Relaxed structures: Au(111) on SnO2(101) (rutile structure)

The metal film is strained to fit the substrate, and the learned potential PET-MAD placed it. DFT then relaxed the substrate's upper half and the film's two nearest planes, with the rest of the film rigid.

The strained film alone (60 Au atoms), relaxed in r2SCAN+rVV10:
60
Lattice="-5.7226 4.746 0 -11.4451 -9.4919 0 0 0 30.0519" pbc="T T F"
Au -11.317 -6.911 17.25
Au -13.987 -5.971 17.246
Au -16.656 -5.02 17.246
Au -14.367 -3.124 17.249
Au -7.499 2.578 17.25
Au -9.024 -5.026 17.252
Au -11.689 -4.063 17.252
Au -6.74 -3.119 17.253
Au -9.405 -2.157 17.253
Au -12.075 -1.218 17.25
Au -4.446 -1.217 17.252
Au -7.115 -0.266 17.253
Au -9.789 0.686 17.252
Au -2.156 0.682 17.251
Au -4.829 1.626 17.251
Au -9.702 -6.532 19.649
Au -15.045 -4.633 19.647
Au -5.886 2.959 19.649
Au -11.99 -8.429 19.652
Au -12.372 -5.581 19.651
Au -7.413 -4.631 19.655
Au -10.083 -3.682 19.654
Au -12.755 -2.734 19.653
Au -5.123 -2.732 19.653
Au -7.794 -1.783 19.652
Au -10.463 -0.833 19.657
Au -2.832 -0.834 19.651
Au -5.503 0.114 19.655
Au -8.174 1.064 19.655
Au -3.215 2.013 19.654
Au -10.392 -8.041 22.017
Au -13.062 -7.092 22.017
Au -8.103 -6.143 22.017
Au -10.773 -5.194 22.017
Au -13.444 -4.244 22.017
Au -5.814 -4.245 22.017
Au -8.484 -3.295 22.017
Au -11.155 -2.346 22.017
Au -3.525 -2.346 22.017
Au -6.195 -1.397 22.017
Au -8.866 -0.448 22.017
Au -1.236 -0.448 22.017
Au -3.906 0.501 22.017
Au -6.577 1.451 22.017
Au -4.288 3.349 22.017
Au -11.409 -6.776 24.385
Au -14.08 -5.827 24.385
Au -16.75 -4.877 24.385
Au -9.12 -4.877 24.385
Au -11.791 -3.928 24.385
Au -14.461 -2.979 24.385
Au -6.831 -2.979 24.385
Au -9.502 -2.03 24.385
Au -12.172 -1.081 24.385
Au -4.542 -1.081 24.385
Au -7.213 -0.131 24.385
Au -9.883 0.818 24.385
Au -2.253 0.818 24.385
Au -4.924 1.767 24.385
Au -7.594 2.716 24.385

The substrate's slab alone (64 O and 32 Sn atoms), relaxed in r2SCAN+rVV10:
96
Lattice="-5.7226 4.746 0 -11.4451 -9.4919 0 0 0 30.0519" pbc="T T F"
O -10.462 -6.24 5.5
O -13.323 -5.627 5.5
O -7.601 -5.627 5.5
O -10.462 -1.494 5.5
O -4.739 -1.494 5.5
O -7.601 -0.881 5.5
O -1.878 -0.881 5.5
O -4.739 3.252 5.5
Sn -12.085 -6.936 6.372
Sn -14.946 -4.93 6.372
Sn -9.223 -4.93 6.372
Sn -12.085 -2.191 6.372
Sn -6.362 -2.191 6.372
Sn -9.223 -0.184 6.372
Sn -3.501 -0.184 6.372
Sn -6.362 2.555 6.372
O -10.933 -8.584 7.063
O -10.933 -3.838 7.063
O -5.211 -3.838 7.063
O -13.795 -3.282 7.063
O -8.072 -3.282 7.063
O -5.211 0.908 7.063
O -8.072 1.464 7.063
O -2.349 1.464 7.063
O -12.277 -6.2 8.25
O -15.139 -5.666 8.251
O -9.416 -5.666 8.251
O -12.278 -1.454 8.25
O -6.555 -1.454 8.25
O -9.416 -0.92 8.251
O -3.694 -0.92 8.251
O -6.555 3.292 8.25
Sn -13.949 -7.165 8.975
Sn -16.811 -4.701 8.975
Sn -11.088 -4.701 8.975
Sn -13.949 -2.419 8.975
Sn -8.227 -2.419 8.975
Sn -11.088 0.045 8.975
Sn -5.366 0.045 8.975
Sn -8.227 2.327 8.975
O -9.879 -8.041 9.797
O -12.74 -3.824 9.797
O -7.017 -3.824 9.797
O -9.879 -3.295 9.797
O -4.156 -3.295 9.797
O -7.017 0.922 9.797
O -1.295 0.922 9.797
O -4.156 1.451 9.797
O -14.044 -6.223 10.83
O -8.321 -6.223 10.83
O -11.183 -5.642 10.83
O -8.321 -1.477 10.83
O -2.599 -1.477 10.83
O -11.183 -0.896 10.83
O -5.46 -0.896 10.83
O -5.46 3.85 10.83
Sn -9.994 -7.073 11.648
Sn -12.855 -4.792 11.648
Sn -7.133 -4.792 11.648
Sn -9.994 -2.327 11.648
Sn -4.271 -2.327 11.648
Sn -7.133 -0.046 11.648
Sn -1.41 -0.046 11.648
Sn -4.271 2.419 11.648
O -11.672 -8.029 12.368
O -14.534 -3.836 12.368
O -8.811 -3.836 12.368
O -11.672 -3.283 12.368
O -5.95 -3.283 12.368
O -8.811 0.911 12.368
O -3.089 0.91 12.368
O -5.95 1.463 12.368
O -10.146 -6.214 13.56
O -13.008 -5.651 13.56
O -7.285 -5.651 13.56
O -10.146 -1.468 13.56
O -4.424 -1.468 13.56
O -7.285 -0.905 13.56
O -1.563 -0.905 13.56
O -4.424 3.278 13.56
Sn -11.861 -7.301 14.249
Sn -14.722 -4.563 14.249
Sn -9 -4.563 14.249
Sn -11.861 -2.556 14.249
Sn -6.138 -2.556 14.249
Sn -9 0.183 14.249
Sn -3.277 0.183 14.249
Sn -6.138 2.19 14.249
O -10.625 -8.614 15.12
O -10.625 -3.868 15.12
O -4.902 -3.868 15.12
O -13.486 -3.251 15.12
O -7.763 -3.251 15.12
O -4.902 0.878 15.12
O -7.763 1.495 15.12
O -2.041 1.495 15.12

The strained film alone (60 Au atoms), relaxed in r2SCAN+rVV10:
60
Lattice="-5.7226 4.746 0 -11.4451 -9.4919 0 0 0 30.0519" pbc="T T F"
Au -11.727 -7.445 17.35
Au -14.398 -6.496 17.35
Au -9.438 -5.546 17.35
Au -12.109 -4.597 17.35
Au -14.779 -3.648 17.35
Au -7.149 -3.648 17.35
Au -9.82 -2.699 17.35
Au -12.49 -1.75 17.35
Au -4.86 -1.75 17.35
Au -7.531 -0.801 17.35
Au -10.201 0.149 17.35
Au -2.571 0.149 17.35
Au -5.242 1.098 17.35
Au -7.912 2.047 17.35
Au -5.623 3.945 17.35
Au -10.087 -7.094 19.755
Au -12.758 -6.145 19.755
Au -15.428 -5.196 19.755
Au -7.798 -5.196 19.755
Au -10.469 -4.247 19.755
Au -13.139 -3.297 19.755
Au -5.509 -3.298 19.755
Au -8.18 -2.348 19.755
Au -10.85 -1.399 19.755
Au -3.22 -1.399 19.755
Au -5.891 -0.45 19.755
Au -8.561 0.499 19.755
Au -0.931 0.499 19.755
Au -3.602 1.449 19.755
Au -6.272 2.398 19.755
Au -10.741 -8.639 22.109
Au -13.411 -7.69 22.109
Au -8.452 -6.74 22.109
Au -11.122 -5.791 22.109
Au -13.793 -4.842 22.109
Au -6.163 -4.842 22.109
Au -8.833 -3.893 22.109
Au -11.504 -2.944 22.109
Au -3.874 -2.944 22.109
Au -6.544 -1.994 22.109
Au -9.215 -1.045 22.109
Au -1.585 -1.045 22.109
Au -4.255 -0.096 22.109
Au -6.926 0.853 22.109
Au -4.637 2.752 22.109
Au -11.758 -7.373 24.477
Au -14.428 -6.424 24.477
Au -9.469 -5.475 24.477
Au -12.139 -4.526 24.477
Au -14.81 -3.576 24.477
Au -7.18 -3.576 24.477
Au -9.851 -2.627 24.477
Au -12.521 -1.678 24.477
Au -4.891 -1.678 24.477
Au -7.561 -0.729 24.477
Au -10.232 0.22 24.477
Au -2.602 0.22 24.477
Au -5.272 1.169 24.477
Au -7.943 2.119 24.477
Au -5.654 4.017 24.477
